Relaxed structures: P-3m1 HfSe2(0001) on F-43m GaP(110)

10 cells of HfSe2(0001) on 6 of GaP(110), with [1-100] along [1-1-2]; the film is strained by +2.3% and +0.3% in the plane and −1.0% along its normal. The learned potential PET-MAD placed the film on the substrate, for up to three pairs of terminations. DFT then relaxed up to 6 Å on each side of the interface, with the rest of the substrate held and the rest of the film rigid, and the same atoms of each slab alone.

The interface (60 Ga, 40 Hf, 60 P and 80 Se atoms), relaxed in r2SCAN+rVV10:
240
Lattice="3.8427 5.4344 0 -15.3709 10.8689 0 0 0 56" pbc="T T F"
P -0.006 1.202 6.815
P -7.692 6.637 6.815
P -3.849 6.637 6.815
P -0.006 6.637 6.815
P -11.534 12.071 6.815
P -7.692 12.071 6.815
Ga -1.927 2.338 7.415
Ga -9.613 7.773 7.415
Ga -5.77 7.773 7.415
Ga -1.927 7.773 7.415
Ga -13.455 13.207 7.415
Ga -9.613 13.207 7.415
Ga 0 0.001 8.865
Ga -7.686 5.435 8.865
Ga -3.843 5.435 8.865
Ga -0.001 5.435 8.865
Ga -11.529 10.87 8.865
Ga -7.686 10.87 8.865
P -5.766 4.078 8.951
P -1.923 4.078 8.951
P 1.919 4.078 8.951
P -13.452 9.512 8.951
P -9.609 9.512 8.951
P -5.766 9.512 8.951
P -0.001 1.336 10.842
P -7.686 6.77 10.842
P -3.843 6.77 10.842
P -0.001 6.77 10.842
P -11.529 12.204 10.842
P -7.686 12.204 10.842
Ga -1.92 2.704 10.879
Ga -9.606 8.138 10.879
Ga -5.763 8.138 10.879
Ga -1.92 8.138 10.879
Ga -13.448 13.572 10.879
Ga -9.606 13.572 10.879
Ga 0 0 12.778
P -5.764 4.076 12.778
P -1.921 4.076 12.778
P 1.921 4.076 12.778
Ga -7.685 5.434 12.778
Ga -3.843 5.434 12.778
Ga 0 5.434 12.778
P -13.45 9.51 12.778
P -9.607 9.51 12.778
P -5.764 9.51 12.778
Ga -11.528 10.869 12.778
Ga -7.685 10.869 12.778
P 0 1.359 14.699
Ga -1.921 2.717 14.699
Ga 1.921 2.717 14.699
P -7.685 6.793 14.699
P -3.843 6.793 14.699
P 0 6.793 14.699
Ga -9.607 8.152 14.699
Ga -5.764 8.152 14.699
Ga -1.921 8.152 14.699
P -11.528 12.227 14.699
P -7.685 12.227 14.699
Ga -9.607 13.586 14.699
Ga 0 0 16.621
P -5.764 4.076 16.621
P -1.921 4.076 16.621
P 1.921 4.076 16.621
Ga -7.685 5.434 16.621
Ga -3.843 5.434 16.621
Ga 0 5.434 16.621
P -13.45 9.51 16.621
P -9.607 9.51 16.621
P -5.764 9.51 16.621
Ga -11.528 10.869 16.621
Ga -7.685 10.869 16.621
P 0 1.359 18.542
Ga -1.921 2.717 18.542
Ga 1.921 2.717 18.542
P -7.685 6.793 18.542
P -3.843 6.793 18.542
P 0 6.793 18.542
Ga -9.607 8.152 18.542
Ga -5.764 8.152 18.542
Ga -1.921 8.152 18.542
P -11.528 12.227 18.542
P -7.685 12.227 18.542
Ga -9.607 13.586 18.542
Ga -0.001 5.421 20.447
Ga -11.53 10.859 20.447
Ga -7.686 10.857 20.447
Ga -3.84 10.858 20.446
Ga -11.533 16.29 20.447
P -1.924 4.058 20.475
P 1.919 4.052 20.481
Ga -3.843 5.428 20.451
P -9.608 9.493 20.473
P -5.762 9.494 20.478
P -1.919 9.493 20.476
P -9.608 14.928 20.474
P -0.01 1.366 22.377
Ga -1.927 2.731 22.448
P -7.678 6.809 22.374
P -3.838 6.807 22.384
P 0 6.796 22.379
Ga -9.607 8.159 22.44
P -11.532 12.238 22.378
P -7.689 12.234 22.38
Ga -9.61 13.599 22.446
Ga 1.91 2.725 22.46
Ga -5.757 8.171 22.456
Ga -1.913 8.166 22.45
Ga -3.839 5.075 23.926
Ga -0.006 5.061 23.917
Ga -11.524 10.499 23.91
Ga -7.682 10.496 23.917
Ga -3.829 10.506 23.906
Ga -11.552 15.937 23.918
P -1.929 3.914 24.495
P 1.908 3.909 24.511
P -9.606 9.34 24.489
P -5.75 9.368 24.501
P -1.912 9.356 24.494
P -9.617 14.806 24.48
Se -0.457 3.666 27.645
Se -3.592 5.856 27.594
Se -0.107 7.472 27.592
Se 3.006 5.304 27.664
Se -6.682 8.032 27.694
Se -3.229 9.669 27.664
Se -6.283 11.837 27.713
Se -12.755 12.36 27.691
Se -9.718 10.214 27.769
Se -9.304 13.996 27.763
Hf -2.669 3.847 29.13
Hf -2.294 7.656 29.139
Hf 0.417 1.689 29.207
Hf 0.791 5.485 29.166
Hf -5.769 6.02 29.183
Hf -5.383 9.819 29.237
Hf -11.498 14.18 29.239
Hf -8.833 8.191 29.266
Hf -11.897 10.373 29.292
Hf -8.445 12.004 29.303
Se -1.799 1.868 30.702
Se 1.669 3.507 30.742
Se -4.846 4.007 30.681
Se -1.412 5.657 30.676
Se -4.456 7.797 30.717
Se -7.923 6.175 30.767
Se -10.994 8.37 30.824
Se -7.535 9.987 30.805
Se -14.101 10.574 30.785
Se -10.64 12.196 30.818
Se -0.516 3.651 33.854
Se 2.942 5.281 33.854
Se -3.59 5.824 33.854
Se -0.132 7.455 33.854
Se -6.664 7.998 33.854
Se -3.206 9.629 33.854
Se -9.739 10.172 33.854
Se -6.28 11.802 33.854
Se -12.813 12.346 33.854
Se -9.354 13.976 33.854
Hf 0.373 1.65 35.387
Hf -2.701 3.824 35.387
Hf 0.757 5.455 35.387
Hf -5.775 5.998 35.387
Hf -2.317 7.628 35.387
Hf -8.85 8.172 35.387
Hf -5.391 9.802 35.387
Hf -11.924 10.346 35.387
Hf -8.465 11.976 35.387
Hf -11.54 14.15 35.387
Se -1.812 1.826 36.919
Se 1.647 3.456 36.919
Se -4.886 4 36.919
Se -1.427 5.63 36.919
Se -7.96 6.173 36.919
Se -4.502 7.804 36.919
Se -11.034 8.347 36.919
Se -7.576 9.978 36.919
Se -14.108 10.521 36.919
Se -10.65 12.151 36.919
Se -0.516 3.651 39.981
Se 2.942 5.281 39.981
Se -3.59 5.824 39.981
Se -0.132 7.455 39.981
Se -6.664 7.998 39.981
Se -3.206 9.629 39.981
Se -9.739 10.172 39.981
Se -6.28 11.802 39.981
Se -12.813 12.346 39.981
Se -9.354 13.976 39.981
Hf 0.373 1.65 41.514
Hf -2.701 3.824 41.514
Hf 0.757 5.455 41.514
Hf -5.775 5.998 41.514
Hf -2.317 7.628 41.514
Hf -8.85 8.172 41.514
Hf -5.391 9.802 41.514
Hf -11.924 10.346 41.514
Hf -8.465 11.976 41.514
Hf -11.54 14.15 41.514
Se -1.812 1.826 43.046
Se 1.647 3.456 43.046
Se -4.886 4 43.046
Se -1.427 5.63 43.046
Se -7.96 6.173 43.046
Se -4.502 7.804 43.046
Se -11.034 8.347 43.046
Se -7.576 9.978 43.046
Se -14.108 10.521 43.046
Se -10.65 12.151 43.046
Se -0.537 3.635 46.143
Se 2.922 5.265 46.143
Se -3.611 5.809 46.143
Se -0.153 7.439 46.143
Se -6.685 7.982 46.143
Se -3.227 9.613 46.143
Se -9.759 10.156 46.143
Se -6.301 11.786 46.143
Se -12.834 12.33 46.143
Se -9.375 13.96 46.143
Hf 0.358 1.639 47.673
Hf -2.716 3.813 47.673
Hf 0.743 5.443 47.673
Hf -5.79 5.986 47.673
Hf -2.331 7.617 47.673
Hf -8.864 8.16 47.673
Hf -5.406 9.79 47.673
Hf -11.938 10.334 47.673
Hf -8.48 11.964 47.673
Hf -11.554 14.138 47.673
Se -1.832 1.806 49.203
Se 1.627 3.437 49.203
Se -4.906 3.98 49.203
Se -1.447 5.611 49.203
Se -7.98 6.154 49.203
Se -4.522 7.784 49.203
Se -11.054 8.328 49.203
Se -7.596 9.958 49.203
Se -14.128 10.502 49.203
Se -10.67 12.132 49.203

The strained slab of P-3m1 HfSe2(0001) alone (40 Hf and 80 Se atoms), relaxed in r2SCAN+rVV10:
120
Lattice="3.8427 5.4344 0 -15.3709 10.8689 0 0 0 34.56" pbc="T T F"
Se -0.503 3.685 6.515
Se 2.957 5.315 6.515
Se -3.577 5.859 6.515
Se -0.118 7.489 6.515
Se -6.651 8.033 6.514
Se -3.192 9.662 6.514
Se -9.725 10.207 6.514
Se -6.266 11.836 6.514
Se -12.799 12.38 6.515
Se -9.34 14.011 6.515
Hf 0.389 1.683 8.051
Hf -2.685 3.857 8.052
Hf 0.773 5.488 8.051
Hf -5.76 6.03 8.051
Hf -2.302 7.661 8.051
Hf -8.834 8.204 8.051
Hf -5.376 9.835 8.051
Hf -11.908 10.378 8.052
Hf -8.45 12.009 8.051
Hf -11.524 14.182 8.052
Se -1.794 1.859 9.588
Se 1.665 3.489 9.588
Se -4.868 4.032 9.588
Se -1.409 5.662 9.588
Se -7.942 6.206 9.588
Se -4.483 7.836 9.588
Se -11.016 8.38 9.588
Se -7.557 10.01 9.587
Se -14.091 10.554 9.588
Se -10.631 12.184 9.588
Se -0.517 3.655 12.687
Se 2.942 5.285 12.687
Se -3.591 5.829 12.687
Se -0.133 7.459 12.687
Se -6.665 8.002 12.687
Se -3.207 9.633 12.687
Se -9.739 10.176 12.687
Se -6.281 11.806 12.687
Se -12.814 12.35 12.687
Se -9.355 13.98 12.687
Hf 0.372 1.655 14.22
Hf -2.702 3.828 14.22
Hf 0.756 5.459 14.22
Hf -5.776 6.002 14.22
Hf -2.318 7.633 14.22
Hf -8.851 8.176 14.22
Hf -5.392 9.806 14.22
Hf -11.925 10.35 14.22
Hf -8.466 11.98 14.22
Hf -11.54 14.154 14.22
Se -1.813 1.83 15.752
Se 1.646 3.46 15.752
Se -4.887 4.004 15.752
Se -1.428 5.634 15.752
Se -7.961 6.178 15.752
Se -4.502 7.808 15.752
Se -11.035 8.351 15.752
Se -7.576 9.982 15.752
Se -14.109 10.525 15.752
Se -10.651 12.155 15.752
Se -0.517 3.655 18.814
Se 2.942 5.285 18.814
Se -3.591 5.829 18.814
Se -0.133 7.459 18.814
Se -6.665 8.002 18.814
Se -3.207 9.633 18.814
Se -9.739 10.176 18.814
Se -6.281 11.806 18.814
Se -12.814 12.35 18.814
Se -9.355 13.98 18.814
Hf 0.372 1.655 20.347
Hf -2.702 3.828 20.347
Hf 0.756 5.459 20.347
Hf -5.776 6.002 20.347
Hf -2.318 7.633 20.347
Hf -8.851 8.176 20.347
Hf -5.392 9.806 20.347
Hf -11.925 10.35 20.347
Hf -8.466 11.98 20.347
Hf -11.54 14.154 20.347
Se -1.813 1.83 21.879
Se 1.646 3.46 21.879
Se -4.887 4.004 21.879
Se -1.428 5.634 21.879
Se -7.961 6.178 21.879
Se -4.502 7.808 21.879
Se -11.035 8.351 21.879
Se -7.576 9.982 21.879
Se -14.109 10.525 21.879
Se -10.651 12.155 21.879
Se -0.538 3.639 24.976
Se 2.921 5.269 24.976
Se -3.612 5.813 24.976
Se -0.154 7.443 24.976
Se -6.686 7.987 24.976
Se -3.228 9.617 24.976
Se -9.76 10.16 24.976
Se -6.302 11.791 24.976
Se -12.835 12.334 24.976
Se -9.376 13.964 24.976
Hf 0.358 1.643 26.506
Hf -2.717 3.817 26.506
Hf 0.742 5.447 26.506
Hf -5.791 5.99 26.506
Hf -2.332 7.621 26.506
Hf -8.865 8.164 26.506
Hf -5.407 9.795 26.506
Hf -11.939 10.338 26.506
Hf -8.481 11.968 26.506
Hf -11.555 14.142 26.506
Se -1.833 1.81 28.036
Se 1.626 3.441 28.036
Se -4.907 3.984 28.036
Se -1.448 5.615 28.036
Se -7.981 6.158 28.036
Se -4.522 7.788 28.036
Se -11.055 8.332 28.036
Se -7.597 9.962 28.036
Se -14.129 10.506 28.036
Se -10.671 12.136 28.036
